Relaxed structures from a DFT study of an O vacancy near the interface of Al2O3 on 4H-SiC(0001)

They can include metastable forms and reference structures, such as a clean host or a free molecule. Learned potentials proposed many of the starting structures, and made any amorphous part.

A periodic cell (Al50C75H4O80Si75, charge +2), relaxed in r2SCAN:
284
Lattice="11.0974 0 0 -0.4268 11.0892 0 0.2194 0.2714 24.2736" pbc="T T T"
C 8.176 0.764 0.116
C 10.321 3.04 0.216
C 7.313 3.709 0.213
C 4.278 4.407 0.167
C 6.484 6.624 0.223
C 0.431 8.167 0.205
C 8.681 8.878 0.24
C 5.582 9.598 0.178
C 0.05 0.056 0.268
C 5.173 1.488 0.305
C 3.42 7.487 0.253
C 2.577 10.45 0.253
C 2.21 2.305 0.359
C 1.282 5.193 0.357
C 9.455 5.942 0.422
Si 6.486 0.233 0.8
Si 8.605 2.483 0.792
Si 5.611 3.238 0.839
Si 4.742 6.154 0.76
Si 6.89 8.365 0.786
Si 0.461 1.808 0.88
Si 7.728 5.411 0.902
Si 1.703 6.976 0.863
Si 3.924 9.176 0.893
Si 0.875 9.854 0.875
Si 8.993 10.645 0.853
Si 3.494 1.04 0.972
Si 2.645 4.02 0.997
Si 10.698 4.697 1.047
Si 9.911 7.658 0.986
C 6.466 0.276 2.719
C 8.598 2.498 2.724
C 5.599 3.248 2.745
C 4.73 6.205 2.698
C 6.905 8.418 2.707
C 9.02 10.645 2.748
C 3.47 1.035 2.815
C 0.489 1.779 2.772
C 2.614 4.002 2.84
C 7.729 5.448 2.786
C 1.747 6.942 2.768
C 9.877 7.682 2.836
C 3.884 9.182 2.766
C 0.91 9.903 2.762
C 10.714 4.716 2.877
Si 1.756 0.536 3.416
Si 9.869 1.28 3.393
Si 6.893 2.006 3.366
Si 3.914 2.766 3.433
Si 8.995 4.211 3.433
Si 6.018 4.973 3.387
Si 3.047 5.736 3.418
Si 8.158 7.18 3.407
Si 5.186 7.925 3.356
Si 2.186 8.667 3.407
Si 10.296 9.416 3.415
Si 7.315 10.139 3.375
Si 4.345 10.889 3.41
Si 0.909 3.488 3.46
Si 0.057 6.452 3.458
C 1.759 0.544 5.303
C 9.871 1.29 5.291
C 6.882 2.021 5.273
C 3.901 2.766 5.314
C 0.912 3.499 5.334
C 9.007 4.235 5.317
C 6.019 4.987 5.284
C 3.044 5.731 5.308
C 0.056 6.46 5.332
C 8.157 7.2 5.296
C 5.176 7.938 5.265
C 2.187 8.675 5.297
C 10.298 9.427 5.299
C 7.309 10.152 5.274
C 4.325 10.896 5.295
Si 6.458 0.298 5.915
Si 3.467 1.04 5.931
Si 0.48 1.776 5.943
Si 8.581 2.515 5.929
Si 5.612 3.263 5.922
Si 2.619 4.003 5.944
Si 7.727 5.479 5.926
Si 4.749 6.223 5.928
Si 1.762 6.956 5.948
Si 9.864 7.703 5.93
Si 6.876 8.435 5.92
Si 3.896 9.171 5.922
Si 0.906 9.91 5.933
Si 9.011 10.657 5.919
Si 10.719 4.734 5.951
C 6.451 0.3 7.798
C 3.469 1.048 7.812
C 0.488 1.78 7.826
C 8.581 2.521 7.815
C 5.618 3.274 7.807
C 2.624 4.004 7.827
C 10.725 4.738 7.832
C 7.742 5.49 7.805
C 4.754 6.227 7.816
C 1.764 6.952 7.829
C 9.867 7.71 7.804
C 6.875 8.439 7.806
C 3.894 9.177 7.813
C 0.911 9.907 7.812
C 9.012 10.663 7.8
Si 8.146 0.797 8.442
Si 5.18 1.548 8.432
Si 4.332 4.503 8.45
Si 8.578 8.942 8.445
Si 10.725 11.141 8.442
Si 2.197 2.284 8.466
Si 10.289 3.009 8.451
Si 7.32 3.783 8.459
Si 1.338 5.229 8.47
Si 9.443 5.994 8.451
Si 6.463 6.715 8.462
Si 3.468 7.456 8.46
Si 0.475 8.184 8.456
Si 5.597 9.67 8.463
Si 2.61 10.417 8.455
C 8.127 0.799 10.331
C 5.182 1.57 10.301
C 10.279 3.002 10.334
C 4.337 4.503 10.344
C 9.463 6.015 10.319
C 6.475 6.714 10.346
C 0.482 8.175 10.345
C 8.573 8.956 10.32
C 2.606 10.431 10.348
C 10.727 11.134 10.322
C 2.206 2.298 10.382
C 7.335 3.81 10.369
C 1.343 5.217 10.374
C 3.46 7.454 10.356
C 5.586 9.671 10.365
Si 0.483 1.774 10.926
Si 8.563 2.515 10.913
Si 5.637 3.284 10.919
Si 9 10.675 10.922
Si 6.419 0.315 10.977
Si 3.493 1.068 10.978
Si 2.643 4.021 10.981
Si 10.705 4.745 10.952
Si 7.8 5.55 11.044
Si 4.774 6.235 10.956
Si 1.755 6.937 10.97
Si 9.857 7.737 10.972
Si 6.876 8.436 11.003
Si 3.876 9.177 10.963
Si 0.902 9.896 10.952
H 0.499 1.725 12.402
H 4.747 6.22 12.445
O 10.617 4.72 12.537
O 6.208 0.386 12.604
O 3.636 1.105 12.626
O 8.431 2.453 12.574
O 5.661 3.284 12.599
O 1.82 6.908 12.637
O 9.726 7.928 12.619
O 6.897 8.296 12.599
O 3.751 9.28 12.611
O 0.838 9.707 12.592
O 9.061 10.779 12.559
O 2.824 4.109 12.675
O 8.032 5.707 12.678
Al 4.252 10.872 13.381
Al 4.16 3.269 13.649
Al 8.106 7.463 13.57
Al 9.371 4.226 13.673
Al 1.916 8.54 13.692
Al 10.117 9.495 13.687
Al 9.528 1.13 13.769
Al 6.931 2.453 13.787
Al 2.517 5.58 13.933
O 10.306 2.712 14.158
O 10.438 11.188 14.441
O 2.571 10.222 14.542
O 7.917 1.101 14.643
O 7.759 3.851 14.611
O 8.668 8.942 14.624
O 5.107 2.171 14.694
O 4.049 4.755 14.74
O 2.799 7.225 14.753
O 0.381 8.763 14.766
Al 1.047 11.196 14.865
O 2.001 1.786 14.956
O 1.265 4.662 14.961
Al 0.684 2.916 15.086
O 9.773 5.36 15.061
O 5.094 10.506 15.052
O 7.567 6.865 15.24
Al 7.977 5.21 15.743
Al 6.995 0.192 15.794
Al 3.66 9.975 15.913
Al 0.151 5.602 16.007
Al 8.071 8.431 16.219
Al 4.59 1.751 16.329
Al 4.67 5.278 16.354
Al 2.807 7.186 16.52
O 10.944 2.414 16.647
Al 0.194 8.688 16.561
O 0.622 10.634 16.602
O 0.944 7.051 16.652
O 6.237 4.506 16.801
O 4.738 7.087 16.785
O 6.288 1.5 16.889
O 7.258 10.056 16.865
O 3.784 0.259 16.967
O 2.771 8.915 16.99
O 3.041 5.475 17.223
O 9.616 8.537 17.167
O 8.868 5.072 17.328
Al 0.222 0.947 17.546
O 0.29 4.763 17.637
Al 6.83 3.025 17.687
O 7.323 7.461 17.744
Al 10.011 3.579 17.759
Al 1.908 10.438 17.909
O 8.499 2.614 18.073
Al 5.64 7.596 18.216
O 1.787 1.09 18.415
Al 1.837 5.115 18.44
Al 8.655 6.483 18.38
Al 3.288 2.075 18.51
O 0.608 9.054 18.544
O 9.665 11.192 18.524
Al 7.039 10.239 18.659
O 5.443 9.365 18.772
Al 9.886 9.118 18.983
O 10.599 2.605 19.232
O 2.369 3.513 19.179
Al 9.119 1.423 19.37
O 6.17 3.434 19.369
O 9.831 7.262 19.43
O 2.637 10.04 19.436
O 7.329 0.747 19.529
O 4.593 1.126 19.488
O 5.38 6.383 19.577
O 8.149 9.298 19.609
O 1.67 6.408 19.698
Al 4.293 10.399 19.673
O 8.155 5.492 19.777
Al 1.769 8.37 19.814
Al 6.503 5.063 19.986
Al 1.009 2.772 20.08
Al 5.922 1.99 20.424
O 3.4 8.107 20.555
Al 9.44 6.264 20.923
O 10.206 9.681 20.91
O 1.505 1.328 21.049
Al 4.419 6.862 21.072
O 9.604 1.121 21.18
O 0.699 4.123 21.18
Al 1.506 5.765 21.423
Al 8.514 9.161 21.39
O 4.53 10.278 21.433
O 1.36 9.002 21.515
Al 10.719 11.328 21.47
O 4.43 2.528 21.598
O 3.416 5.446 21.611
O 8.287 7.374 21.715
O 7.205 2.298 21.782
O 6.465 5.103 21.812
O 11.014 6.785 21.755
O 5.725 7.842 21.871
O 9.256 4.648 22.017
Al 3.022 9.3 22.001
O 7.275 10.324 21.982
Al 2.995 1.419 22.09
Al 8.258 0.911 22.367
Al 7.671 3.909 22.52
Al -0.004 8.46 22.529
Al 5.761 9.561 22.488
Al 3.95 4.032 22.6
Al 6.893 6.75 22.568
Al 10.848 4.149 22.712
O 2.742 10.929 23.015
O 0.363 0.33 23.136
O 3.508 8.017 23.108
O 9.382 9.122 23.106
O 2.61 2.785 23.171
O 1.232 5.212 23.221
H 5.37 1.754 23.484
H 9.724 6.254 23.607

A periodic cell (Al50C75H4O80Si75, charge +2), relaxed in r2SCAN:
284
Lattice="11.0974 0 0 -0.4268 11.0892 0 0.2194 0.2714 24.2736" pbc="T T T"
C 8.167 0.774 0.117
C 10.313 3.05 0.206
C 7.303 3.726 0.203
C 4.266 4.423 0.169
C 6.469 6.638 0.217
C 0.416 8.183 0.196
C 5.57 9.612 0.173
C 0.041 0.069 0.268
C 5.164 1.5 0.308
C 1.269 5.206 0.347
C 3.407 7.506 0.265
C 8.662 8.889 0.251
C 2.566 10.467 0.265
C 2.201 2.319 0.358
C 9.443 5.954 0.417
Si 6.477 0.242 0.8
Si 8.595 2.495 0.784
Si 5.602 3.25 0.837
Si 4.731 6.166 0.764
Si 6.874 8.375 0.79
Si 0.452 1.82 0.88
Si 7.716 5.423 0.897
Si 1.688 6.989 0.861
Si 3.917 9.19 0.904
Si 0.866 9.86 0.881
Si 8.982 10.653 0.857
Si 3.486 1.053 0.98
Si 2.635 4.032 0.997
Si 10.686 4.706 1.039
Si 9.899 7.667 0.983
C 6.454 0.28 2.721
C 8.584 2.503 2.72
C 5.586 3.252 2.745
C 4.717 6.21 2.702
C 6.889 8.421 2.711
C 3.458 1.041 2.822
C 0.476 1.783 2.773
C 2.6 4.007 2.84
C 7.715 5.453 2.784
C 1.733 6.946 2.768
C 9.864 7.686 2.836
C 3.873 9.187 2.774
C 0.896 9.906 2.767
C 9.008 10.649 2.753
C 10.701 4.719 2.873
Si 1.743 0.538 3.418
Si 9.854 1.284 3.394
Si 6.88 2.009 3.366
Si 3.901 2.77 3.436
Si 8.981 4.213 3.431
Si 6.005 4.975 3.39
Si 3.033 5.739 3.42
Si 8.144 7.182 3.408
Si 5.173 7.927 3.364
Si 2.173 8.669 3.411
Si 10.283 9.417 3.419
Si 7.302 10.141 3.379
Si 4.333 10.892 3.416
Si 0.895 3.491 3.46
Si 0.043 6.453 3.458
C 1.743 0.539 5.305
C 9.854 1.287 5.293
C 6.866 2.015 5.274
C 3.886 2.762 5.316
C 0.896 3.494 5.334
C 8.99 4.23 5.317
C 6.003 4.981 5.287
C 3.028 5.726 5.31
C 0.041 6.454 5.332
C 8.142 7.194 5.299
C 5.161 7.932 5.271
C 2.172 8.67 5.301
C 10.283 9.423 5.304
C 7.294 10.146 5.278
C 4.311 10.891 5.299
Si 6.443 0.292 5.92
Si 3.452 1.034 5.932
Si 0.462 1.77 5.943
Si 8.562 2.509 5.934
Si 5.595 3.256 5.927
Si 2.603 3.998 5.947
Si 7.711 5.472 5.931
Si 4.733 6.216 5.933
Si 9.848 7.697 5.933
Si 6.861 8.428 5.925
Si 3.881 9.165 5.928
Si 0.891 9.905 5.937
Si 8.995 10.652 5.924
Si 10.701 4.728 5.951
Si 1.746 6.95 5.951
C 6.435 0.285 7.803
C 3.453 1.032 7.812
C 0.469 1.765 7.824
C 8.559 2.509 7.821
C 5.598 3.258 7.812
C 2.605 3.991 7.828
C 10.705 4.724 7.83
C 7.722 5.475 7.811
C 4.737 6.212 7.82
C 1.747 6.938 7.83
C 9.852 7.696 7.807
C 6.86 8.425 7.811
C 3.878 9.162 7.819
C 0.897 9.893 7.817
C 8.995 10.65 7.807
Si 5.162 1.532 8.44
Si 10.709 11.126 8.448
Si 8.126 0.783 8.454
Si 2.178 2.267 8.461
Si 10.268 2.994 8.452
Si 7.294 3.769 8.474
Si 4.313 4.486 8.46
Si 1.316 5.215 8.472
Si 9.423 5.98 8.456
Si 6.442 6.701 8.47
Si 3.45 7.44 8.468
Si 0.459 8.169 8.462
Si 8.562 8.927 8.452
Si 5.58 9.655 8.47
Si 2.596 10.404 8.463
C 8.105 0.775 10.346
C 5.163 1.541 10.307
C 10.257 2.976 10.329
C 9.441 5.994 10.322
C 0.47 8.152 10.349
C 8.56 8.933 10.325
C 10.716 11.108 10.328
C 2.188 2.268 10.364
C 7.301 3.79 10.386
C 4.314 4.477 10.352
C 1.316 5.194 10.37
C 6.451 6.695 10.352
C 3.443 7.43 10.36
C 5.571 9.644 10.369
C 2.597 10.41 10.362
Si 0.467 1.751 10.922
Si 8.54 2.496 10.922
Si 8.989 10.649 10.934
Si 6.395 0.281 10.999
Si 3.478 1.047 10.976
Si 5.603 3.251 10.964
Si 2.612 3.989 10.971
Si 10.681 4.716 10.956
Si 4.752 6.205 10.97
Si 1.74 6.906 10.984
Si 9.849 7.711 10.979
Si 6.866 8.413 11.014
Si 3.866 9.148 10.978
Si 0.897 9.867 10.968
Si 7.776 5.53 11.057
H 0.503 1.708 12.394
O 10.567 4.669 12.536
H 4.721 6.184 12.46
O 6.166 0.331 12.62
O 3.613 1.125 12.646
O 8.408 2.459 12.577
O 5.569 3.167 12.63
O 2.749 4.001 12.646
O 1.82 6.859 12.641
O 9.74 7.894 12.625
O 6.9 8.285 12.608
O 3.742 9.236 12.623
O 0.875 9.665 12.606
O 9.063 10.743 12.562
O 7.995 5.701 12.681
Al 4.252 10.803 13.508
Al 3.932 2.839 13.614
Al 8.111 7.447 13.577
Al 9.337 4.111 13.667
Al 1.999 8.479 13.697
Al 10.189 9.434 13.715
Al 9.558 1.041 13.787
Al 6.883 2.374 13.784
Al 2.543 5.422 13.944
O 10.314 2.627 14.134
O 10.518 11.138 14.402
O 7.941 1.037 14.623
O 7.722 3.783 14.612
O 8.701 8.929 14.621
O 2.707 10.162 14.602
O 5.102 1.91 14.676
O 2.878 7.084 14.732
O 2.075 1.762 14.836
O 3.896 4.353 14.759
O 0.464 8.723 14.787
Al 1.13 11.124 14.879
Al 0.697 2.839 15.046
O 1.244 4.581 14.958
O 9.755 5.249 15.05
O 5.178 10.374 15.105
O 7.615 6.842 15.246
Al 7.96 5.164 15.719
Al 6.64 11.18 15.781
Al 0.128 5.524 15.98
Al 3.838 9.624 16.064
Al 8.145 8.409 16.227
Al 4.686 1.505 16.339
Al 4.414 4.368 16.441
Al 2.857 7.173 16.491
O 10.97 2.4 16.62
Al 0.389 8.624 16.614
O 0.616 10.728 16.612
O 0.996 6.892 16.665
O 6.178 4.35 16.79
O 4.531 8 16.831
O 2.321 8.902 16.848
O 6.373 1.393 16.914
O 7.362 10.033 16.905
O 3.487 11.14 17.016
O 9.71 8.473 17.145
O 8.852 5.057 17.319
O 3.25 5.528 17.262
Al 0.25 0.975 17.582
O 0.314 4.721 17.633
Al 6.863 2.945 17.703
Al 10.033 3.567 17.74
O 7.298 7.459 17.721
Al 1.938 10.474 17.853
O 8.542 2.608 18.085
Al 5.632 7.781 18.201
O 1.872 1.152 18.384
Al 1.854 5.201 18.386
Al 8.643 6.481 18.358
Al 3.34 2.179 18.47
O 0.582 9.083 18.609
O 9.691 11.208 18.559
Al 7.112 10.314 18.684
O 5.539 9.482 18.897
Al 9.897 9.09 18.956
O 10.659 2.59 19.207
O 2.407 3.59 19.151
Al 9.165 1.449 19.396
O 6.182 3.454 19.368
O 9.823 7.249 19.418
O 2.692 10.014 19.355
O 4.613 1.205 19.467
O 5.365 6.453 19.506
O 7.378 0.811 19.564
O 8.189 9.31 19.61
O 1.687 6.45 19.671
Al 4.306 10.49 19.66
O 8.141 5.51 19.769
Al 1.781 8.426 19.814
Al 6.481 5.112 19.935
Al 1.064 2.807 20.054
Al 5.937 2.037 20.445
O 3.378 8.127 20.601
Al 9.435 6.283 20.912
O 1.528 1.351 21.041
Al 4.426 6.882 21.027
O 10.207 9.682 20.974
O 9.63 1.156 21.203
O 0.713 4.147 21.162
Al 1.51 5.799 21.397
Al 8.508 9.177 21.395
O 4.502 10.339 21.436
Al 11.169 0.254 21.469
O 1.366 9.09 21.514
O 4.435 2.554 21.61
O 3.422 5.471 21.596
O 11.027 6.825 21.736
O 8.284 7.389 21.716
O 7.21 2.328 21.799
O 6.446 5.138 21.781
O 5.714 7.872 21.855
O 9.261 4.671 22.007
Al 3.026 9.325 22.015
O 7.267 10.351 21.97
Al 3.005 1.437 22.099
Al 8.263 0.933 22.364
Al 7.663 3.948 22.503
Al -0.019 8.518 22.494
Al 5.746 9.595 22.471
Al 3.946 4.062 22.596
Al 6.877 6.778 22.555
Al 10.855 4.159 22.694
O 2.743 10.955 23.041
O 0.374 0.344 23.142
O 3.507 8.051 23.132
O 9.352 9.138 23.126
O 2.605 2.804 23.174
O 1.229 5.23 23.21
H 5.358 1.765 23.487
H 9.714 6.269 23.603

A periodic cell (Al50C75H4O80Si75, charge +1, net moment 1 μB), relaxed in r2SCAN:
284
Lattice="11.0974 0 0 -0.4268 11.0892 0 0.2194 0.2714 24.2736" pbc="T T T"
C 8.171 0.78 0.118
C 10.319 3.059 0.208
C 7.308 3.732 0.205
C 4.272 4.427 0.17
C 6.475 6.643 0.218
C 0.424 8.191 0.198
C 5.575 9.616 0.174
C 0.048 0.075 0.277
C 5.168 1.504 0.309
C 3.416 7.506 0.269
C 8.667 8.896 0.254
C 2.574 10.468 0.272
C 2.206 2.323 0.365
C 1.278 5.215 0.355
C 9.449 5.962 0.418
Si 6.48 0.249 0.801
Si 8.6 2.503 0.786
Si 5.604 3.256 0.837
Si 4.734 6.173 0.763
Si 6.881 8.383 0.789
Si 0.454 1.825 0.881
Si 7.722 5.432 0.898
Si 1.694 6.997 0.86
Si 3.918 9.194 0.902
Si 0.868 9.873 0.881
Si 8.989 10.662 0.856
Si 3.488 1.059 0.98
Si 2.635 4.039 0.997
Si 10.693 4.717 1.04
Si 9.905 7.678 0.983
C 6.46 0.285 2.722
C 8.591 2.509 2.721
C 5.593 3.258 2.745
C 4.725 6.214 2.702
C 6.896 8.426 2.711
C 3.464 1.046 2.822
C 0.482 1.79 2.775
C 2.607 4.013 2.841
C 7.722 5.459 2.785
C 1.74 6.953 2.768
C 9.871 7.692 2.837
C 3.88 9.193 2.773
C 0.903 9.912 2.769
C 9.014 10.655 2.753
C 10.708 4.726 2.873
Si 1.748 0.545 3.418
Si 9.86 1.29 3.394
Si 6.885 2.015 3.365
Si 3.906 2.777 3.435
Si 8.987 4.221 3.431
Si 6.011 4.982 3.388
Si 3.039 5.746 3.417
Si 8.151 7.189 3.407
Si 5.178 7.934 3.361
Si 2.178 8.677 3.41
Si 10.289 9.425 3.418
Si 7.307 10.148 3.378
Si 4.338 10.898 3.414
Si 0.901 3.498 3.459
Si 0.05 6.462 3.458
C 1.751 0.545 5.305
C 9.861 1.292 5.294
C 6.873 2.021 5.274
C 3.893 2.768 5.316
C 0.903 3.5 5.334
C 8.998 4.235 5.317
C 6.011 4.987 5.287
C 3.036 5.732 5.309
C 0.048 6.461 5.333
C 8.149 7.2 5.299
C 5.168 7.938 5.271
C 2.179 8.676 5.301
C 10.29 9.428 5.304
C 7.301 10.152 5.278
C 4.318 10.897 5.299
Si 6.451 0.296 5.919
Si 3.46 1.039 5.931
Si 0.47 1.775 5.941
Si 8.57 2.514 5.932
Si 5.603 3.261 5.925
Si 2.611 4.003 5.944
Si 10.71 4.733 5.95
Si 7.719 5.477 5.929
Si 4.742 6.221 5.931
Si 1.754 6.955 5.949
Si 9.857 7.701 5.932
Si 6.869 8.433 5.924
Si 3.889 9.17 5.926
Si 0.899 9.909 5.936
Si 9.003 10.656 5.923
C 6.441 0.292 7.803
C 3.46 1.039 7.811
C 0.475 1.772 7.823
C 8.566 2.515 7.82
C 5.606 3.265 7.811
C 2.612 3.998 7.826
C 10.712 4.73 7.83
C 7.729 5.482 7.811
C 4.744 6.219 7.819
C 1.755 6.945 7.83
C 9.859 7.702 7.807
C 6.866 8.432 7.811
C 3.885 9.17 7.819
C 0.904 9.9 7.817
C 9.002 10.656 7.807
Si 5.17 1.537 8.436
Si 10.276 2.998 8.448
Si 8.571 8.931 8.448
Si 10.717 11.13 8.444
Si 8.134 0.787 8.45
Si 2.186 2.272 8.456
Si 7.303 3.774 8.468
Si 4.322 4.492 8.454
Si 1.325 5.221 8.467
Si 9.432 5.984 8.453
Si 6.452 6.706 8.467
Si 3.459 7.446 8.464
Si 0.468 8.174 8.458
Si 5.589 9.66 8.468
Si 2.604 10.409 8.46
C 8.112 0.782 10.345
C 5.169 1.548 10.306
C 10.264 2.984 10.328
C 4.321 4.484 10.348
C 9.449 6 10.322
C 0.477 8.159 10.349
C 8.567 8.938 10.325
C 10.721 11.115 10.326
C 2.193 2.276 10.363
C 7.309 3.796 10.383
C 1.324 5.202 10.368
C 6.459 6.701 10.352
C 3.45 7.438 10.359
C 5.578 9.652 10.371
C 2.603 10.418 10.361
Si 0.471 1.759 10.916
Si 8.545 2.503 10.914
Si 8.992 10.657 10.926
Si 6.399 0.291 10.993
Si 3.482 1.057 10.97
Si 5.61 3.26 10.952
Si 2.618 3.999 10.962
Si 10.687 4.725 10.951
Si 7.782 5.538 11.049
Si 4.757 6.215 10.963
Si 1.746 6.915 10.977
Si 9.853 7.72 10.972
Si 6.869 8.421 11.008
Si 3.87 9.158 10.971
Si 0.901 9.877 10.961
H 0.505 1.714 12.39
O 10.583 4.673 12.533
H 4.724 6.19 12.454
O 6.172 0.344 12.619
O 3.62 1.139 12.644
O 8.416 2.464 12.574
O 5.581 3.179 12.624
O 2.759 4.011 12.642
O 1.826 6.868 12.639
O 9.746 7.901 12.622
O 6.907 8.289 12.605
O 3.743 9.245 12.621
O 0.878 9.677 12.603
O 9.069 10.748 12.558
O 8.007 5.7 12.68
Al 4.255 10.814 13.499
Al 3.957 2.859 13.596
Al 8.119 7.451 13.569
Al 9.341 4.121 13.653
Al 2.006 8.49 13.686
Al 10.188 9.444 13.704
Al 9.559 1.051 13.777
Al 6.892 2.378 13.775
Al 2.546 5.43 13.935
O 10.314 2.636 14.135
O 10.511 11.145 14.405
O 7.945 1.044 14.622
O 7.726 3.789 14.61
O 8.707 8.933 14.619
O 2.711 10.168 14.601
O 5.108 1.924 14.673
O 2.881 7.091 14.73
O 3.903 4.364 14.755
O 0.47 8.742 14.784
O 2.065 1.752 14.85
Al 1.124 11.116 14.875
Al 0.698 2.84 15.044
O 1.251 4.583 14.958
O 9.762 5.255 15.044
O 5.18 10.384 15.103
O 7.622 6.847 15.243
Al 7.974 5.171 15.71
Al 6.642 11.189 15.779
Al 0.134 5.527 15.977
Al 3.839 9.631 16.059
Al 8.149 8.416 16.223
Al 4.684 1.512 16.332
Al 4.413 4.371 16.439
Al 2.857 7.18 16.488
O 10.968 2.408 16.621
Al 0.388 8.634 16.61
O 0.612 10.725 16.613
O 0.994 6.902 16.656
O 6.174 4.352 16.794
O 4.533 8.006 16.831
O 2.323 8.908 16.846
O 6.372 1.4 16.912
O 7.364 10.04 16.902
O 3.487 11.147 17.012
O 9.711 8.481 17.146
O 8.858 5.066 17.314
O 3.248 5.533 17.261
Al 0.25 0.979 17.577
O 0.32 4.728 17.632
Al 6.861 2.95 17.707
Al 10.036 3.575 17.741
O 7.297 7.464 17.718
Al 1.939 10.478 17.851
O 8.541 2.621 18.089
Al 5.632 7.787 18.203
O 1.873 1.154 18.377
Al 1.858 5.204 18.391
Al 8.643 6.488 18.357
Al 3.339 2.179 18.47
O 0.585 9.086 18.61
O 9.687 11.219 18.553
Al 7.118 10.319 18.683
O 5.542 9.489 18.893
Al 9.902 9.094 18.963
O 10.661 2.6 19.207
O 2.407 3.592 19.15
Al 9.165 1.457 19.398
O 6.18 3.462 19.372
O 9.826 7.251 19.415
O 2.696 10.02 19.352
O 4.615 1.209 19.464
O 5.366 6.462 19.511
O 7.381 0.817 19.558
O 8.191 9.312 19.609
O 1.692 6.455 19.673
Al 4.31 10.494 19.663
O 8.142 5.514 19.765
Al 1.785 8.434 19.819
Al 6.482 5.12 19.94
Al 1.063 2.816 20.06
Al 5.931 2.047 20.453
O 3.384 8.137 20.599
Al 9.44 6.288 20.913
O 1.53 1.358 21.036
Al 4.429 6.893 21.041
O 10.21 9.694 20.962
O 9.631 1.164 21.201
O 0.712 4.157 21.162
Al 1.513 5.807 21.405
Al 8.516 9.184 21.399
O 4.511 10.342 21.434
Al 11.169 0.262 21.476
O 1.37 9.096 21.514
O 4.435 2.559 21.609
O 3.427 5.475 21.595
O 11.03 6.836 21.731
O 8.288 7.395 21.712
O 7.213 2.336 21.797
O 6.453 5.146 21.782
O 5.725 7.881 21.853
O 9.266 4.678 22.005
Al 3.03 9.333 22.025
O 7.272 10.359 21.968
Al 3.001 1.441 22.107
Al 8.267 0.941 22.371
Al 7.669 3.955 22.508
Al -0.01 8.523 22.506
Al 5.753 9.603 22.476
Al 3.944 4.066 22.604
Al 6.884 6.786 22.561
Al 10.861 4.169 22.702
O 2.751 10.96 23.037
O 0.383 0.354 23.141
O 3.515 8.049 23.125
O 9.361 9.146 23.12
O 2.606 2.811 23.172
O 1.233 5.239 23.208
H 5.362 1.768 23.489
H 9.721 6.277 23.604
